Relaxed structures from a DFT study of these cases:
- an O vacancy with added S near the interface of amorphous Al2O3 on amorphous In3GaZn2O8
- an O vacancy near the interface of amorphous Al2O3 on amorphous In3GaZn2O8

They can include metastable forms and reference structures, such as a clean host or a free molecule. Learned potentials proposed many of the starting structures, and made any amorphous part.

A periodic cell (Al52Ga10In30O157SZn20, charge +2, net moment 2 μB), relaxed in r2SCAN:
270
Lattice="11 0 0 0 11 0 0 0 26.1985" pbc="T T T"
O 0.353 10.119 0.203
In 8.294 3.494 0.321
O 7.526 9.445 0.264
In 2.525 3.762 0.596
O 5.572 7.107 0.618
Zn 6.886 0.2 0.826
Zn 3.555 0.369 0.761
O 9.241 5.178 1.002
Ga 5.733 5.222 1.053
In 3.495 7.446 1.097
In 9.394 9.151 1.111
O 5.959 3.175 1.167
O 1.348 7.767 1.192
O 3.849 5.209 1.414
In 0.094 6.071 1.417
Zn 0.036 2.499 1.569
O 9.175 2.253 1.715
O 3.279 9.701 1.728
O 3.296 2.068 1.901
Zn 1.339 9.74 1.945
O 1.028 4.024 2.278
O 9.419 7.51 2.434
O 5.845 0.103 2.474
O 0.847 0.835 2.53
O 8.84 10.555 2.59
Zn 8.442 5.737 2.678
In 5.317 2.124 2.812
O 6.512 5.614 2.787
O 3.983 7.28 3.164
Ga 2.326 1.559 3.422
Zn 4.122 5.202 3.389
Ga 10.33 0.159 3.479
Zn 8.869 2.774 3.517
In 4.317 9.504 3.532
O 0.571 6.559 3.646
O 0.226 9.485 3.622
O 7.163 1.999 3.942
O 9.43 4.547 4.03
Ga 10.184 7.773 4.123
O 4.692 3.543 4.24
In 7.276 10.719 4.154
O 3.566 0.429 4.259
In 0.627 4.482 4.317
Zn 2.339 7.155 4.257
O 6.145 8.956 4.286
O 10.045 1.54 4.622
In 6.387 6.905 4.569
O 1.753 2.591 4.841
O 2.65 5.322 4.819
O 8.523 7.159 5.044
O 2.991 8.748 5.192
Zn 1.206 9.496 5.321
In 6.367 2.903 5.639
O 8.832 10.193 5.594
O 6.837 5.012 5.718
O 10.847 8.15 5.911
Zn 4.324 0.528 6.022
O 6.374 0.55 6.002
In 3.199 3.806 6.016
In 8.952 5.076 6.056
O 5.196 6.981 6.341
Zn 1.184 1.545 6.421
O 0.095 4.844 6.358
In 9.13 1.077 6.465
O 4.571 2.39 6.639
O 8.198 3.009 6.791
In 8.855 8.451 6.825
O 1.391 10.648 6.805
Zn 0.412 6.612 7.04
In 3.909 8.348 7.098
Zn 5.855 5.488 7.341
O 10.7 1.677 7.609
O 2.132 2.861 7.62
O 4.313 10.392 7.647
O 9.388 6.514 7.666
O 1.815 7.83 7.857
O 7.195 8.842 8.039
In 6.422 10.846 8.012
O 4.224 4.706 8.188
Ga 0.974 9.547 8.179
O 8.325 0.638 8.405
In 3.967 2.608 8.672
O 10.222 9.31 8.838
In 7.806 2.831 8.887
In 0.408 3.056 8.911
O 5.922 1.823 8.985
O 6.907 4.858 8.951
Zn 8.698 5.679 9.251
O 4.371 8.144 9.271
O 9.575 3.935 9.669
Zn 2.425 7.563 9.749
O 1.831 9.798 9.819
In 6.599 8.269 9.934
In 3.945 10.208 9.887
In 9.357 0.123 10.116
O 3.276 1.228 10.103
In 4.974 5.191 10.081
O 6.052 10.318 10.243
O 1.892 3.653 10.283
Ga 10.225 8.145 10.336
O 8.582 7.281 10.426
O 10.843 1.519 10.476
O 0.628 6.996 10.508
Zn 1.444 0.494 10.698
Zn 6.076 1.53 10.935
O 8.052 1.747 10.873
O 4.732 3.321 11.008
O 3.28 6.289 11.025
O 6.099 6.576 11.126
In 1.436 5.298 11.479
Ga 3.003 2.668 11.555
O 9.973 9.563 11.581
In 9.504 2.986 11.739
O 3.689 9.501 12.035
Zn 7.922 6.426 12.12
In 4.534 7.495 12.27
O 2.051 1.287 12.378
O 10.918 4.334 12.523
O 8.07 4.523 12.521
O 5.308 1.208 12.666
O 6.244 8.608 12.703
O 2.677 4.07 12.825
Zn 5.459 10.343 12.836
S 5.261 4.247 13.276
Ga 9.944 8.913 13.341
O 9.983 1.544 13.363
O 8.684 7.553 13.533
In 2.381 9.334 13.621
Ga 0.811 1.356 13.7
O 0.604 8.144 13.767
O 3.39 7.335 13.989
Ga 5.833 2.069 14.168
Al 7.941 4.273 14.245
Zn 3.28 5.271 14.166
Al 0.15 4.226 14.258
O 7.575 2.572 14.554
In 7.142 8.579 14.597
O 1.213 10.795 14.557
O 6.343 10.53 14.669
O 0.924 2.781 14.82
O 1.282 5.457 14.762
O 9.387 9.911 14.835
O 9.562 4.636 14.953
In 9.067 1.11 15.244
Al 0.763 7.09 15.194
O 7.261 5.588 15.309
O 3.097 9.372 15.624
O 5.169 1.642 15.863
O 3.979 5.771 15.944
O 5.613 7.654 15.901
Al 8.932 5.996 16.013
O 10.18 7.256 15.962
Al 3.664 7.66 15.961
Al 6.069 0.114 16.293
Al 1.817 10.458 16.27
O 2.867 3.524 16.423
Al 5.733 5.821 16.373
Al 9.723 8.976 16.366
O 1.948 7.08 16.461
Al 1.197 2.617 16.626
O 8.035 8.439 16.623
O 10.305 2.048 16.725
Al 2.207 5.199 16.669
O 7.763 0.413 16.79
O 2.012 1.077 16.866
O 0.272 9.686 16.946
Al 4.415 2.89 16.964
O 0.506 4.29 17.142
O 5.693 4.149 17.158
O 5.452 9.855 17.359
Al 9.739 3.543 17.521
O 8.82 5.1 17.51
Al 6.472 8.26 17.489
O 7.983 2.846 17.904
O 6.586 6.383 17.935
O 3.94 7.764 17.904
Al 7.202 4.417 18.119
O 2.574 10.195 18.184
Al 7.875 1.185 18.389
O 4.175 1.964 18.428
O 2.47 5.311 18.431
Al 4.101 9.421 18.408
Al 2.491 1.077 18.716
Al 0.81 9.588 18.691
O 1.365 2.538 18.764
Al 2.692 6.966 18.908
Al 1.069 4.367 19.108
O 6.431 0.552 19.197
O 1.302 7.982 19.201
O 6.773 8.539 19.236
O 10.128 3.458 19.297
O 10.116 9.072 19.273
O 9.301 0.833 19.381
O 10.975 5.724 19.514
O 0.787 0.186 19.562
Al 10.848 1.817 19.572
Al 7.168 6.804 19.686
O 7.446 4.745 19.87
Al 10.63 7.423 19.945
Al 5.026 1.516 19.957
Al 9.374 5.035 20.052
O 8.872 6.812 20.055
O 4.506 9.37 20.175
Al 6.351 9.968 20.343
Al 9.443 10.312 20.296
O 3.323 0.849 20.395
O 3.413 6.779 20.515
O 5.86 2.833 20.928
O 1.831 4.273 20.866
O 5.893 6.394 20.866
O 7.943 10.18 21.114
O 0.42 1.886 21.288
Al 6.066 4.645 21.309
Al 4.784 7.754 21.303
O 5.527 0.36 21.427
Al 0.925 0.175 21.493
Al 3.754 10.466 21.526
Al 2.917 5.486 21.595
O 2.045 9.812 21.566
O 0.102 7.427 21.66
O 9.727 4.678 21.753
O 10.389 10.38 21.757
O 6.14 8.763 21.972
Al 1.37 3.08 22.087
O 4.328 4.565 22.183
Al 6.404 1.705 22.265
Al 1.673 8.143 22.405
Al 0.119 5.759 22.575
O 3.604 8.272 22.59
O 8.099 2.143 22.688
Al 7.541 9.487 22.69
O 7.122 4.774 22.815
O 1.9 6.306 22.767
Al 8.68 3.871 22.923
O 2.763 2.384 22.975
O 0.673 4.061 23.308
O 3.933 10.886 23.341
O 0.978 0.411 23.453
Al 4.108 3.403 23.512
O 8.979 8.846 23.502
Al 10.443 9.97 23.461
O 5.551 2.37 23.684
O 7.013 10.972 23.652
Al 2.612 0.869 23.901
O 0.735 8.788 23.887
O 10.116 5.936 24.017
O 4.994 6.395 24.066
Al 8.335 1.222 24.239
Al 6.537 5.707 24.234
Al 4.111 7.852 24.213
Al 5.359 10.735 24.39
Al 9.284 7.359 24.5
O 9.779 0.278 24.579
O 9.262 3.48 24.561
O 7.564 7.05 24.841
O 5.358 9.031 24.829
Al 10.956 4.09 24.903
O 3.982 3.39 25.289
Al 0.459 0.7 25.363
O 2.796 8.025 25.358
O 2.284 0.748 25.583
Al 5.653 2.582 25.604
O 6.557 4.545 25.57
O 7.417 1.743 25.664
Al 1.006 8.433 25.654
O 5.148 0.738 25.844
O 0.347 2.452 25.809
Al 6.542 8.154 25.826
O 10.241 7.824 25.897
O 1.029 5.033 25.977

A periodic cell (Al52Ga10In30O157SZn20), relaxed in r2SCAN:
270
Lattice="11 0 0 0 11 0 0 0 26.1985" pbc="T T T"
O 0.367 10.125 0.198
In 8.301 3.492 0.313
O 7.528 9.44 0.261
In 2.526 3.748 0.602
O 5.574 7.103 0.624
Zn 6.899 0.201 0.831
Zn 3.563 0.368 0.768
O 9.259 5.175 0.985
Ga 5.734 5.213 1.062
In 3.492 7.438 1.099
In 9.396 9.144 1.119
O 5.95 3.162 1.162
O 1.344 7.767 1.187
O 3.849 5.199 1.417
In 0.111 6.055 1.433
Zn 0.036 2.473 1.579
O 9.17 2.253 1.708
O 3.283 9.696 1.724
O 3.293 2.061 1.904
Zn 1.343 9.748 1.95
O 1.033 4.004 2.275
O 9.428 7.497 2.427
O 5.851 0.105 2.462
O 0.855 0.824 2.553
O 8.847 10.556 2.58
Zn 8.462 5.716 2.676
In 5.314 2.121 2.824
O 6.535 5.607 2.77
O 3.972 7.268 3.156
Ga 2.338 1.561 3.446
Zn 4.112 5.19 3.406
Ga 10.329 0.134 3.507
Zn 8.863 2.762 3.519
In 4.314 9.492 3.538
O 0.576 6.532 3.627
O 0.231 9.467 3.617
O 7.157 1.994 3.942
O 9.444 4.532 4.021
Ga 10.186 7.746 4.124
O 4.704 3.546 4.24
O 6.161 8.941 4.24
In 7.279 10.714 4.162
O 3.601 0.433 4.251
In 0.647 4.452 4.327
Zn 2.334 7.142 4.267
O 10.027 1.535 4.612
In 6.414 6.893 4.565
O 2.651 5.311 4.827
O 1.779 2.594 4.859
O 8.535 7.147 5.035
O 2.979 8.748 5.172
Zn 1.194 9.484 5.339
O 8.87 10.174 5.563
In 6.358 2.896 5.651
O 6.856 5.006 5.703
O 10.858 8.114 5.892
Zn 4.344 0.527 6.035
O 6.414 0.539 6.011
In 3.21 3.875 6.129
In 8.962 5.047 6.062
O 0.105 4.839 6.343
O 5.164 6.947 6.276
Zn 1.226 1.546 6.45
In 9.123 1.054 6.473
O 4.566 2.382 6.64
O 8.188 2.99 6.784
In 8.889 8.444 6.846
O 1.354 10.638 6.82
Zn 0.414 6.591 7.063
In 3.911 8.321 7.084
Zn 5.858 5.494 7.328
O 10.688 1.754 7.539
O 2.136 2.852 7.646
O 4.335 10.348 7.598
O 9.387 6.479 7.658
O 1.816 7.806 7.831
O 7.172 8.788 7.975
In 6.433 10.813 8.037
O 4.2 4.718 8.102
Ga 0.97 9.519 8.195
O 8.357 0.595 8.422
In 3.968 2.567 8.712
O 10.202 9.248 8.771
In 7.797 2.811 8.887
In 0.381 3.035 8.935
O 6.874 4.843 8.928
O 5.945 1.767 8.966
O 4.368 8.107 9.216
Zn 8.673 5.655 9.253
O 9.537 3.919 9.657
Zn 2.394 7.576 9.757
O 1.806 9.703 9.845
In 6.575 8.207 9.886
In 3.955 10.153 9.894
O 3.215 1.086 9.97
In 4.904 5.176 10.07
In 9.284 0.144 10.214
O 6.079 10.236 10.212
O 1.807 3.702 10.272
Ga 10.193 8.143 10.306
O 10.833 1.48 10.447
O 8.554 7.276 10.39
O 0.581 6.988 10.479
Zn 1.466 0.501 10.655
O 4.558 3.254 10.753
O 8.009 1.785 10.89
Zn 5.99 1.688 10.956
O 3.258 6.32 11.005
O 6.076 6.539 11.095
In 1.382 5.339 11.512
Ga 2.929 2.827 11.603
O 9.951 9.559 11.557
In 9.457 3.032 11.781
O 3.726 9.471 12.035
Zn 7.923 6.424 12.104
O 2.079 1.338 12.331
In 4.543 7.435 12.309
O 10.868 4.366 12.543
O 8.158 4.573 12.521
O 5.373 1.21 12.688
O 6.249 8.554 12.704
O 2.566 4.178 12.808
Zn 5.529 10.337 12.83
O 10.008 1.493 13.301
Ga 9.962 8.932 13.338
O 8.714 7.576 13.495
In 2.424 9.323 13.627
Ga 0.833 1.374 13.65
S 5.461 4.367 13.657
O 0.62 8.156 13.775
O 3.386 7.337 14.027
Ga 5.829 2.207 14.152
Al 7.827 4.332 14.236
Zn 3.38 5.184 14.183
Al 0.142 4.245 14.261
O 7.639 2.563 14.54
O 1.262 10.82 14.523
In 7.149 8.493 14.601
O 6.362 10.433 14.668
O 0.89 2.774 14.815
O 9.432 9.937 14.829
O 1.264 5.456 14.851
O 9.547 4.592 14.998
In 9.083 1.138 15.208
Al 0.773 7.106 15.213
O 7.361 5.71 15.403
O 3.1 9.387 15.651
O 5.19 1.625 15.844
O 5.602 7.652 15.915
O 3.938 5.813 16.047
O 10.179 7.28 15.977
Al 3.653 7.662 15.982
Al 9.009 5.953 16.061
Al 6.091 0.101 16.244
Al 1.809 10.478 16.244
Al 5.729 5.806 16.322
O 2.863 3.521 16.422
Al 9.714 9.005 16.359
O 1.923 7.131 16.511
Al 1.192 2.623 16.604
O 8.029 8.514 16.649
Al 2.223 5.22 16.652
O 7.769 0.434 16.772
O 10.312 2.026 16.752
O 2.013 1.087 16.865
Al 4.436 2.888 16.918
O 0.273 9.713 16.947
O 5.707 4.149 17.15
O 0.499 4.271 17.178
O 5.462 9.881 17.367
Al 9.74 3.529 17.525
Al 6.468 8.266 17.484
O 8.865 5.116 17.597
O 7.984 2.868 17.912
O 3.941 7.798 17.928
O 6.583 6.383 17.952
Al 7.202 4.451 18.113
O 2.573 10.226 18.214
Al 7.879 1.198 18.362
O 4.19 1.98 18.408
O 2.454 5.32 18.433
Al 4.105 9.452 18.4
Al 2.515 1.102 18.695
Al 0.809 9.601 18.685
O 1.375 2.529 18.795
Al 2.676 6.983 18.879
Al 1.06 4.367 19.09
O 6.447 0.571 19.209
O 1.296 8.002 19.221
O 6.762 8.55 19.244
O 10.134 3.455 19.314
O 10.109 9.077 19.273
O 9.291 0.847 19.386
O 10.981 5.733 19.535
O 0.76 0.176 19.59
Al 10.852 1.817 19.574
Al 7.162 6.817 19.678
Al 5.038 1.537 19.935
O 7.436 4.75 19.883
Al 10.625 7.434 19.946
Al 9.37 5.042 20.026
O 8.866 6.821 20.062
O 4.508 9.397 20.181
Al 6.357 9.988 20.331
Al 9.45 10.325 20.29
O 3.335 0.879 20.388
O 3.407 6.794 20.498
O 5.853 2.852 20.925
O 1.833 4.273 20.865
O 5.892 6.413 20.876
O 7.949 10.178 21.113
O 0.414 1.886 21.305
Al 6.072 4.663 21.297
Al 4.775 7.775 21.282
O 5.532 0.379 21.431
Al 0.917 0.175 21.492
Al 3.763 10.504 21.512
Al 2.916 5.496 21.571
O 2.06 9.832 21.584
O 9.716 4.69 21.747
O 0.093 7.444 21.667
O 10.383 10.381 21.769
O 6.128 8.776 21.983
Al 1.373 3.085 22.082
O 4.326 4.579 22.179
Al 6.396 1.732 22.253
Al 1.677 8.145 22.4
Al 0.113 5.762 22.558
O 3.601 8.25 22.594
O 8.094 2.141 22.689
Al 7.543 9.483 22.681
O 7.119 4.774 22.817
O 1.893 6.304 22.751
Al 8.68 3.871 22.913
O 2.766 2.389 22.977
O 0.67 4.061 23.303
O 3.937 10.889 23.339
O 0.979 0.414 23.468
Al 4.108 3.417 23.508
O 8.977 8.841 23.5
Al 10.442 9.964 23.466
O 5.552 2.383 23.681
O 7.018 10.955 23.662
Al 2.617 0.873 23.902
O 0.74 8.79 23.888
O 10.131 5.943 24.019
O 4.989 6.376 24.099
Al 8.325 1.204 24.233
Al 6.538 5.699 24.24
Al 4.109 7.837 24.213
Al 5.361 10.723 24.386
Al 9.285 7.358 24.499
O 9.775 0.275 24.579
O 9.263 3.495 24.554
O 7.565 7.045 24.841
O 5.352 9.021 24.833
Al 10.956 4.106 24.9
O 3.983 3.392 25.287
Al 0.465 0.705 25.357
O 2.796 8.018 25.358
O 2.294 0.764 25.587
Al 5.651 2.577 25.603
O 6.565 4.541 25.577
O 7.419 1.74 25.657
Al 1.007 8.435 25.655
O 5.149 0.733 25.834
O 0.34 2.454 25.81
Al 6.541 8.148 25.829
O 10.238 7.839 25.89
O 1.041 5.032 25.977

A periodic cell (Al52Ga10In30O157SZn20, charge +4, net moment 2 μB), relaxed in r2SCAN:
270
Lattice="11 0 0 0 11 0 0 0 26.1985" pbc="T T T"
In 8.2 3.541 0.218
O 0.373 10.128 0.223
O 7.545 9.435 0.279
In 2.56 3.762 0.604
O 5.571 7.124 0.605
Zn 6.841 0.144 0.831
Zn 3.542 0.365 0.782
Ga 5.728 5.253 1.045
O 5.98 3.169 1.12
O 9.32 5.021 1.142
In 3.515 7.471 1.118
In 9.425 9.18 1.108
O 1.37 7.78 1.216
O 3.859 5.213 1.425
In 0.169 6.07 1.481
Zn 0.132 2.49 1.587
O 3.285 9.698 1.744
O 9.228 2.564 1.761
O 3.292 2.071 1.919
Zn 1.348 9.757 1.961
O 1.074 4.025 2.329
O 9.445 7.492 2.401
O 5.818 0.12 2.481
O 8.861 10.697 2.507
O 0.845 0.867 2.572
Zn 8.454 5.758 2.75
In 5.326 2.152 2.783
O 6.54 5.607 2.753
O 4.013 7.261 3.189
Zn 4.081 5.164 3.405
Ga 10.331 0.16 3.523
Ga 2.333 1.6 3.476
Zn 8.854 2.815 3.623
O 0.198 9.485 3.611
In 4.31 9.51 3.554
O 0.573 6.551 3.659
O 7.166 2.003 3.927
O 9.441 4.572 4.062
Ga 10.178 7.761 4.12
In 7.256 10.742 4.137
O 4.681 3.519 4.228
O 6.159 8.96 4.248
O 3.5 0.393 4.278
Zn 2.345 7.145 4.255
In 0.635 4.469 4.363
In 6.342 6.902 4.528
O 10.051 1.577 4.625
O 2.646 5.323 4.849
O 1.761 2.604 4.923
O 8.503 7.16 4.998
O 2.957 8.741 5.187
Zn 1.187 9.508 5.315
O 8.836 10.222 5.535
In 6.307 2.888 5.626
O 6.819 5.001 5.681
O 10.819 8.155 5.905
Zn 4.263 0.519 6.026
O 6.306 0.545 5.968
In 8.922 5.072 6.073
In 3.146 3.886 6.158
O 5.178 6.971 6.306
O 0.072 4.844 6.376
In 9.152 1.083 6.467
Zn 1.184 1.576 6.513
O 4.498 2.382 6.632
O 8.158 2.989 6.755
In 8.822 8.454 6.777
O 1.325 10.652 6.812
Zn 0.363 6.605 7.05
In 3.843 8.277 7.078
Zn 5.85 5.487 7.307
O 4.278 10.33 7.632
O 10.668 1.715 7.662
O 9.322 6.512 7.659
O 2.094 2.885 7.755
O 1.758 7.801 7.853
O 7.141 8.828 7.964
In 6.384 10.821 7.968
O 4.163 4.72 8.097
Ga 0.902 9.509 8.151
O 8.288 0.607 8.36
In 3.987 2.569 8.679
In 7.771 2.806 8.837
O 10.14 9.28 8.78
O 6.827 4.835 8.933
O 5.911 1.736 8.955
In 0.386 3.029 9.05
Zn 8.641 5.633 9.236
O 4.284 8.009 9.229
O 9.496 3.893 9.673
Zn 2.321 7.536 9.777
In 6.529 8.155 9.807
O 1.749 9.728 9.803
In 3.858 10.137 9.793
In 4.819 5.244 10.017
In 9.308 0.097 10.064
O 3.186 1.153 10.056
Ga 10.104 8.131 10.287
O 5.958 10.161 10.26
O 8.484 7.234 10.406
O 10.793 1.46 10.513
O 1.828 3.696 10.507
O 0.5 6.978 10.466
Zn 1.376 0.405 10.724
O 7.971 1.696 10.848
O 4.616 3.292 10.77
Zn 6.013 1.763 10.939
O 3.141 6.245 11.129
O 6.001 6.564 11.106
Ga 2.995 2.556 11.475
O 9.867 9.562 11.514
In 1.232 5.391 11.595
In 9.353 2.914 11.76
O 3.628 9.45 11.946
Zn 7.842 6.403 12.14
In 4.496 7.473 12.286
Zn 5.515 10.308 12.322
O 2.039 1.255 12.376
O 10.816 4.152 12.437
O 5.308 1.159 12.623
O 7.907 4.492 12.554
O 6.171 8.615 12.785
O 3.448 3.784 13.114
S 5.041 4.168 13.176
Ga 9.902 8.946 13.284
O 9.988 1.56 13.425
O 8.639 7.586 13.494
In 2.424 9.452 13.626
Ga 0.814 1.404 13.712
O 0.614 8.298 13.659
O 1.164 5.615 13.992
O 3.401 7.394 14.018
Ga 6.024 1.548 14.246
Al 0.068 4.221 14.162
Zn 3.142 5.433 14.239
Al 7.911 4.213 14.276
O 7.581 2.502 14.556
In 7.123 8.671 14.6
O 1.251 10.877 14.601
O 1.043 2.906 14.74
O 9.381 9.914 14.815
O 6.478 10.716 14.763
O 9.543 4.647 14.924
Al 0.759 7.078 14.942
In 9.109 1.088 15.304
O 7.234 5.556 15.284
O 3.053 9.349 15.655
O 10.225 7.253 15.808
O 5.631 7.669 15.917
O 5.24 1.596 15.967
O 4.025 5.765 15.974
Al 8.909 6.058 15.956
Al 3.659 7.649 15.955
O 1.916 6.856 16.217
Al 9.777 8.948 16.308
Al 1.827 10.491 16.305
O 2.939 3.533 16.442
Al 5.764 5.821 16.38
Al 6.164 0.127 16.484
Al 1.252 2.668 16.566
O 8.092 8.35 16.581
O 10.382 2.128 16.665
Al 2.338 5.174 16.825
O 7.885 0.368 16.901
O 2.019 1.12 16.886
Al 4.489 2.88 16.983
O 0.279 9.691 16.952
O 0.599 4.351 17.058
O 5.74 4.153 17.182
O 5.482 9.799 17.385
Al 9.809 3.611 17.485
O 8.858 5.149 17.46
Al 6.536 8.233 17.494
O 8.058 2.874 17.879
O 6.611 6.388 17.945
O 3.833 7.755 17.882
Al 7.261 4.438 18.11
O 2.587 10.226 18.185
Al 7.931 1.24 18.447
Al 4.092 9.402 18.403
O 4.186 1.996 18.461
O 2.511 5.329 18.547
Al 2.51 1.115 18.731
Al 0.816 9.615 18.702
O 1.405 2.59 18.806
Al 2.703 6.987 19.021
O 6.44 0.58 19.158
Al 1.089 4.384 19.193
O 1.311 8.004 19.201
O 6.822 8.539 19.236
O 10.185 3.51 19.271
O 10.137 9.1 19.305
O 9.336 0.897 19.444
O 10.998 5.758 19.518
O 0.808 0.222 19.562
Al 10.887 1.86 19.59
Al 7.199 6.808 19.705
O 7.496 4.752 19.867
Al 5.036 1.52 19.972
Al 10.646 7.45 19.971
Al 9.408 5.059 20.078
O 8.897 6.829 20.1
O 4.527 9.353 20.166
Al 6.369 9.963 20.331
Al 9.465 10.348 20.312
O 3.339 0.846 20.412
O 3.43 6.798 20.598
O 5.899 2.827 20.939
O 1.823 4.318 20.941
O 5.912 6.386 20.865
O 7.955 10.208 21.108
O 0.437 1.909 21.31
Al 6.093 4.638 21.305
Al 4.822 7.751 21.348
O 5.554 0.351 21.415
Al 0.946 0.195 21.489
Al 3.763 10.446 21.529
O 2.045 9.818 21.567
Al 2.947 5.496 21.672
O 0.153 7.419 21.677
O 9.771 4.67 21.772
O 10.407 10.407 21.77
O 6.18 8.756 21.968
Al 1.381 3.088 22.131
O 4.36 4.548 22.196
Al 6.434 1.691 22.267
Al 1.7 8.159 22.43
Al 0.168 5.765 22.608
O 3.632 8.336 22.604
O 8.124 2.132 22.72
Al 7.576 9.486 22.676
O 7.149 4.771 22.809
O 1.945 6.331 22.843
Al 8.703 3.863 22.921
O 2.78 2.382 22.987
O 3.945 10.899 23.34
O 0.706 4.068 23.36
O 0.986 0.419 23.473
Al 4.136 3.383 23.512
O 9.012 8.859 23.492
Al 10.476 9.986 23.465
O 5.573 2.34 23.698
O 7.024 10.954 23.653
Al 2.623 0.869 23.91
O 0.754 8.8 23.908
O 10.162 5.956 24.046
O 5.022 6.435 23.998
Al 8.331 1.166 24.246
Al 6.559 5.746 24.195
Al 4.118 7.869 24.223
Al 5.365 10.724 24.377
Al 9.32 7.383 24.492
O 9.791 0.267 24.601
O 9.267 3.545 24.578
O 7.596 7.067 24.834
O 5.371 9.035 24.839
Al 10.964 4.113 24.935
O 4.001 3.376 25.291
Al 0.469 0.706 25.368
O 2.811 8.027 25.376
O 2.293 0.779 25.597
Al 5.624 2.511 25.602
O 6.559 4.631 25.57
O 7.438 1.712 25.681
Al 1.024 8.431 25.669
O 0.311 2.447 25.838
Al 6.562 8.157 25.819
O 5.147 0.707 25.851
O 10.256 7.822 25.917
O 1.039 5.026 26.029
